Relaxed point defects in LaYCo (Immm)

Each is one defect in a periodic cell, named by the atoms that it adds and removes. Nearby atoms may have rearranged, and its site needn't be the most stable one. Unless it was free, the lattice is the bulk crystal's, which may come from another functional.

One Co vacancy (Co15La16Y16, net moment 2.3 μB), relaxed in r2SCAN:
47
Lattice="-7.3811 7.3265 0.0002 14.7622 0 -0.0003 -0.0003 0 -12.0631" pbc="T T T"
Y 7.356 1.775 -12.018
Y 11.096 1.775 -12.018
Y -0.025 5.552 -12.018
Y 3.715 5.552 -12.018
Co 5.383 0 -10.784
Co 13.07 0 -10.784
Co 9.226 0 -10.742
La -1.845 3.663 -9.289
La 5.536 3.663 -9.289
La 9.226 3.546 -9.226
La 1.845 3.78 -9.226
La 3.723 0 -8.943
La 14.729 0 -8.943
La 7.406 0 -8.79
La 11.047 0 -8.79
Co 7.368 3.626 -7.226
Co 11.084 3.626 -7.226
Co -0.013 3.7 -7.226
Co 3.703 3.7 -7.226
Y 1.845 1.878 -6.138
Y 9.226 5.449 -6.138
Y -1.837 1.883 -6.035
Y 5.528 1.883 -6.036
Y 9.226 1.878 -5.977
Y -1.853 5.443 -6.035
Y 1.845 5.449 -5.977
Y 5.544 5.443 -6.036
Co 0.008 3.641 -4.843
Co 3.683 3.641 -4.843
Co -3.699 3.686 -4.843
Co 7.389 3.686 -4.843
La 0.01 0 -3.259
La 3.681 0 -3.26
La 7.389 0 -3.159
La 11.064 0 -3.159
La 1.845 3.618 -2.792
La -1.845 3.663 -2.777
La 5.536 3.663 -2.777
La 9.226 3.708 -2.792
Co 1.845 0 -1.624
Co 5.545 0 -1.106
Co 9.226 0 -1.061
Co 12.908 0 -1.107
Y 0.068 1.732 -0.061
Y 3.622 1.732 -0.061
Y -3.759 5.594 -0.061
Y 7.449 5.594 -0.061

One Y vacancy (Co16La16Y15, net moment 3.4 μB), relaxed in r2SCAN:
47
Lattice="-7.3811 7.3265 0.0002 14.7622 0 -0.0003 -0.0003 0 -12.0631" pbc="T T T"
Co -1.851 7.261 -10.923
Co 1.85 7.261 -10.923
Co -5.345 6.977 -10.311
Co 5.344 6.977 -10.311
La -1.828 3.514 -9.284
La 1.828 3.514 -9.284
La 5.531 3.658 -9.323
La 9.231 3.658 -9.323
La 0 7.247 -8.883
La -3.616 7.198 -8.75
La 3.616 7.198 -8.75
La 7.381 7.258 -8.745
Co 0 3.537 -7.249
Co 3.68 3.585 -7.238
Co 7.381 3.62 -7.237
Co 11.082 3.585 -7.238
Y 1.854 1.799 -6.032
Y 5.555 1.831 -6.032
Y 9.207 1.831 -6.032
Y 12.908 1.799 -6.032
Y -1.821 5.338 -6.031
Y 1.821 5.338 -6.032
Y 5.529 5.354 -6.032
Y 9.233 5.354 -6.032
Co 0 3.537 -4.814
Co 3.68 3.585 -4.825
Co 7.381 3.62 -4.826
Co 11.082 3.585 -4.825
La -3.616 7.198 -3.313
La 3.616 7.198 -3.313
La 7.381 7.258 -3.318
La 0 7.247 -3.18
La -1.828 3.514 -2.779
La 1.828 3.514 -2.779
La 5.531 3.658 -2.74
La 9.231 3.658 -2.74
Co -5.344 6.977 -1.752
Co 5.344 6.977 -1.752
Co -1.85 7.261 -1.14
Co 1.85 7.261 -1.14
Y 3.374 1.499 0
Y 11.389 1.499 0
Y 7.381 1.737 0
Y -3.786 5.436 0
Y 3.786 5.436 0
Y 0 5.474 0
Y 7.381 6.39 0
